Relaxed structures: I4/mmm La2BiO2(101) on P42/mbc SeO2(100)

4 cells of La2BiO2(101) on 3 of SeO2(100), with [010] along [010]; the film is strained by +3.2% and +1.6% in the plane and −2.3% along its normal. The learned potential PET-MAD placed the film on the substrate, for up to three pairs of terminations. DFT then relaxed up to 6 Å on each side of the interface, with the rest of the substrate held and the rest of the film rigid, and the same atoms of each slab alone.

The interface (12 Bi, 24 La, 144 O and 60 Se atoms), relaxed in r2SCAN+rVV10:
240
Lattice="0 8.2437 0 -15.1776 0 0 0 0 46.08" pbc="T T F"
O -10.133 2.524 6.753
O -5.074 2.524 6.753
O -0.015 2.524 6.753
Se -10.129 2.302 8.326
Se -5.07 2.302 8.326
Se -0.011 2.302 8.326
O -13.926 0.961 8.512
O -11.383 0.953 8.526
O -8.867 0.961 8.512
O -6.324 0.953 8.526
O -3.808 0.961 8.512
O -1.265 0.953 8.526
O -12.641 3.682 8.684
O -7.582 3.682 8.684
O -2.523 3.682 8.684
Se -12.649 5.262 9.043
Se -7.59 5.262 9.043
Se -2.531 5.262 9.043
Se -12.662 1.067 9.749
Se -7.602 1.067 9.749
Se -2.543 1.067 9.749
O -12.666 7.723 10.209
O -7.607 7.723 10.209
O -2.547 7.723 10.209
O -13.968 5.241 10.252
O -8.909 5.241 10.252
O -3.849 5.241 10.252
O -11.366 5.259 10.297
O -6.307 5.259 10.297
O -1.248 5.259 10.297
Se -10.128 6.588 10.433
Se -5.069 6.588 10.433
Se -0.01 6.588 10.433
O -10.122 1.466 11.097
O -5.063 1.466 11.097
O -0.004 1.466 11.097
O -15.168 6.756 12.043
O -10.108 6.756 12.043
O -5.049 6.756 12.043
Se -10.12 1.723 12.7
Se -5.06 1.723 12.7
Se -0.001 1.723 12.7
O -13.908 3.013 12.761
O -11.387 3.016 12.763
O -8.849 3.013 12.761
O -6.328 3.016 12.763
O -3.789 3.013 12.761
O -1.268 3.016 12.763
O -12.648 0.502 13.049
O -7.589 0.502 13.049
O -2.53 0.502 13.049
Se -12.648 7.13 13.333
Se -7.589 7.13 13.333
Se -2.53 7.13 13.333
Se -12.648 3.008 14.051
Se -7.589 3.008 14.051
Se -2.53 3.008 14.051
O -12.648 4.624 14.336
O -7.589 4.624 14.336
O -2.53 4.624 14.336
Se -10.118 5.824 14.639
Se -5.059 5.824 14.639
Se 0 5.824 14.639
O -13.913 7.114 14.623
O -11.383 7.114 14.623
O -8.854 7.114 14.623
O -6.324 7.114 14.623
O -3.794 7.114 14.623
O -1.265 7.114 14.623
O -10.118 2.704 15.251
O -5.059 2.704 15.251
O 0 2.704 15.251
O -10.118 5.539 16.256
O -5.059 5.539 16.256
O 0 5.539 16.256
O -13.913 1.13 16.883
O -11.383 1.13 16.883
O -8.854 1.13 16.883
O -6.324 1.13 16.883
O -3.794 1.13 16.883
O -1.265 1.13 16.883
Se -10.118 2.42 16.867
Se -5.059 2.42 16.867
Se 0 2.42 16.867
O -12.648 3.619 17.171
O -7.589 3.619 17.171
O -2.53 3.619 17.171
Se -12.648 5.236 17.455
Se -7.589 5.236 17.455
Se -2.53 5.236 17.455
Se -12.648 1.114 18.173
Se -7.589 1.114 18.173
Se -2.53 1.114 18.173
O -12.648 7.741 18.457
O -7.589 7.741 18.457
O -2.53 7.741 18.457
O -13.913 5.252 18.745
O -11.383 5.252 18.745
O -8.854 5.252 18.745
O -6.324 5.252 18.745
O -3.794 5.252 18.745
O -1.265 5.252 18.745
Se -10.118 6.542 18.761
Se -5.059 6.542 18.761
Se 0 6.542 18.761
O -10.118 1.418 19.372
O -5.059 1.418 19.372
O 0 1.418 19.372
O -10.118 6.826 20.378
O -5.059 6.826 20.378
O 0 6.826 20.378
Se -10.118 1.702 20.989
Se -5.059 1.702 20.989
Se 0 1.702 20.989
O -13.913 2.992 21.005
O -11.383 2.992 21.005
O -8.854 2.992 21.005
O -6.324 2.992 21.005
O -3.794 2.992 21.005
O -1.265 2.992 21.005
O -12.648 0.502 21.293
O -7.589 0.502 21.293
O -2.53 0.502 21.293
Se -12.648 7.13 21.577
Se -7.589 7.13 21.577
Se -2.53 7.13 21.577
Se -12.648 3.008 22.295
Se -7.589 3.008 22.295
Se -2.53 3.008 22.295
O -12.639 4.613 22.587
O -7.587 4.602 22.615
O -2.552 4.624 22.557
Se -10.175 5.799 22.823
O -11.36 7.158 22.801
Se -15.153 5.835 22.939
Se -5.042 5.814 22.877
O -13.894 7.126 22.879
O -8.849 7.063 22.892
O -6.328 7.096 22.883
O -3.795 7.122 22.857
O -1.264 7.099 22.868
O -0.003 2.805 23.396
O -4.873 2.625 23.517
O -9.785 2.487 23.838
O -10.396 5.414 24.384
O -4.965 5.468 24.468
O -15.12 5.646 24.565
Se -14.918 2.059 24.903
O -1.194 0.824 24.95
Se -4.86 2.624 25.138
O -2.442 3.526 25.217
O -6.433 1.744 25.343
Se -9.995 2.773 25.415
O -3.943 1.105 25.526
O -11.255 1.248 25.606
O -12.649 3.858 25.599
Se -2.404 5.115 25.566
O -8.188 3.994 25.66
Se -12.556 5.441 25.865
Se -8.052 5.689 25.932
Se -2.267 1.08 26.31
O -8.85 1.528 26.273
Se -12.402 1.266 26.914
Se -7.292 2.011 26.914
O -3.546 5.061 26.918
O -1.105 5.061 26.885
O -2.391 7.776 26.859
Se -5.03 6.099 27.117
Se -0.161 6.519 27.115
O -11.241 5.362 27.202
O -13.794 5.572 27.25
O -12.342 7.88 27.39
O -6.928 0.542 27.618
O -5.851 4.712 27.611
Se -10.13 6.719 27.617
O -8.675 5.719 27.723
O -11.552 2.063 28.146
O -4.605 6.76 28.615
O -0.346 6.706 28.754
O -10.441 6.75 29.287
La -13.061 6.823 29.646
O -14.032 0.695 29.732
La -5.85 0.387 29.815
O -6.737 2.577 29.762
O -13.887 4.689 29.883
O -7.01 6.713 29.88
La -12.937 2.68 30.046
La -5.79 4.721 29.978
La -0.615 0.553 31.125
La -0.598 4.786 31.148
La -8.432 2.577 31.303
La -8.657 6.706 31.284
O -7.396 0.515 31.629
O -14.89 2.645 31.563
O -7.492 4.663 31.642
O -14.661 6.823 31.588
Bi -3.696 3.107 32.333
Bi -3.74 6.376 32.465
Bi -11.383 0.946 32.606
Bi -11.348 4.249 32.621
O -0.305 0.559 33.495
O -0.206 4.737 33.505
O -7.794 2.589 33.567
O -7.903 6.739 33.573
La -6.747 0.521 33.919
La -14.334 2.643 33.892
La -6.729 4.683 33.913
La -14.3 6.776 33.928
La -2.04 0.57 35.148
La -9.629 2.631 35.148
La -2.04 4.692 35.148
La -9.629 6.753 35.148
O -8.486 0.555 35.447
O -0.897 2.616 35.447
O -8.486 4.677 35.447
O -0.897 6.738 35.447
Bi -12.587 0.557 36.64
Bi -4.999 2.618 36.64
Bi -12.587 4.679 36.64
Bi -4.999 6.74 36.64
O -1.48 0.561 37.395
O -9.068 2.622 37.395
O -1.48 4.683 37.395
O -9.068 6.743 37.395
La -7.914 0.558 37.805
La -0.325 2.619 37.805
La -7.914 4.68 37.805
La -0.325 6.741 37.805
La -3.038 0.565 39.139
La -10.627 2.626 39.139
La -3.038 4.687 39.139
La -10.627 6.748 39.139
O -9.605 0.557 39.353
O -2.016 2.618 39.353
O -9.605 4.679 39.353
O -2.016 6.739 39.353
Bi -13.415 0.554 39.53
Bi -5.826 2.615 39.53
Bi -13.415 4.676 39.53
Bi -5.826 6.737 39.53

The strained slab of I4/mmm La2BiO2(101) alone (12 Bi, 24 La and 24 O atoms), relaxed in r2SCAN+rVV10:
60
Lattice="0 8.2437 0 -15.1776 0 0 0 0 23.04" pbc="T T F"
O -14.545 0.611 6.739
O -6.956 2.671 6.739
O -14.545 4.73 6.739
O -6.956 6.79 6.739
La -5.919 0.61 7.184
La -13.509 2.669 7.185
La -5.92 4.733 7.185
La -13.508 6.792 7.184
La -1.208 0.609 8.278
La -8.795 2.67 8.277
La -1.206 4.731 8.277
La -8.797 6.792 8.278
O -7.67 0.609 8.591
O -0.081 2.67 8.592
O -7.67 4.731 8.592
O -0.081 6.792 8.59
Bi -11.63 0.605 9.253
Bi -4.043 2.666 9.256
Bi -11.632 4.737 9.257
Bi -4.042 6.798 9.254
O -0.568 0.609 10.486
O -8.16 2.67 10.485
O -0.571 4.731 10.485
O -8.157 6.792 10.486
La -7.037 0.609 10.91
La -14.627 2.67 10.911
La -7.038 4.731 10.911
La -14.626 6.792 10.91
La -2.47 0.619 11.991
La -10.059 2.68 11.991
La -2.47 4.741 11.991
La -10.059 6.802 11.991
O -8.916 0.604 12.289
O -1.327 2.665 12.289
O -8.916 4.726 12.289
O -1.327 6.787 12.289
Bi -13.017 0.606 13.482
Bi -5.429 2.667 13.482
Bi -13.017 4.728 13.482
Bi -5.429 6.789 13.482
O -1.909 0.61 14.238
O -9.498 2.671 14.238
O -1.909 4.732 14.238
O -9.498 6.793 14.238
La -8.344 0.608 14.647
La -0.755 2.668 14.647
La -8.344 4.729 14.647
La -0.755 6.79 14.647
La -3.468 0.614 15.981
La -11.057 2.675 15.981
La -3.468 4.736 15.981
La -11.057 6.797 15.981
O -10.035 0.606 16.196
O -2.446 2.667 16.196
O -10.035 4.728 16.196
O -2.446 6.789 16.196
Bi -13.844 0.603 16.373
Bi -6.256 2.664 16.373
Bi -13.844 4.725 16.373
Bi -6.256 6.786 16.373

The strained slab of I4/mmm La2BiO2(101) alone (12 Bi, 24 La and 24 O atoms), relaxed in r2SCAN+rVV10:
60
Lattice="0 8.2437 0 -15.1776 0 0 0 0 23.04" pbc="T T F"
Bi -5.041 0.775 6.708
Bi -12.63 2.837 6.708
Bi -5.041 4.905 6.708
Bi -12.629 6.966 6.708
O -8.827 0.781 6.838
O -1.242 2.843 6.835
O -8.831 4.898 6.835
O -1.239 6.96 6.838
La -0.227 0.78 7.072
La -7.809 2.84 7.08
La -0.22 4.901 7.079
La -7.816 6.962 7.071
La -10.481 0.781 8.424
La -2.895 2.842 8.42
La -10.484 4.9 8.42
La -2.892 6.961 8.424
O -1.72 0.78 8.835
O -9.308 2.841 8.839
O -1.719 4.9 8.839
O -9.309 6.961 8.835
Bi -5.901 0.783 9.553
Bi -13.492 2.845 9.554
Bi -5.903 4.898 9.553
Bi -13.49 6.959 9.553
O -9.944 0.779 10.76
O -2.358 2.84 10.759
O -9.947 4.901 10.759
O -2.355 6.962 10.76
La -1.191 0.78 11.12
La -8.781 2.841 11.123
La -1.192 4.9 11.123
La -8.78 6.961 11.12
La -11.851 0.782 12.084
La -4.262 2.843 12.084
La -11.851 4.904 12.084
La -4.262 6.965 12.084
O -3.125 0.777 12.539
O -10.714 2.838 12.539
O -3.125 4.899 12.539
O -10.714 6.96 12.539
Bi -7.367 0.778 13.962
Bi -14.956 2.839 13.962
Bi -7.367 4.9 13.962
Bi -14.956 6.961 13.962
O -11.31 0.779 14.456
O -3.721 2.84 14.456
O -11.31 4.901 14.456
O -3.721 6.962 14.456
La -2.586 0.778 14.769
La -10.174 2.839 14.769
La -2.586 4.9 14.769
La -10.174 6.961 14.769
La -12.976 0.784 15.937
La -5.387 2.845 15.937
La -12.976 4.906 15.937
La -5.387 6.967 15.937
O -4.368 0.777 16.362
O -11.957 2.838 16.362
O -4.368 4.899 16.362
O -11.957 6.96 16.362
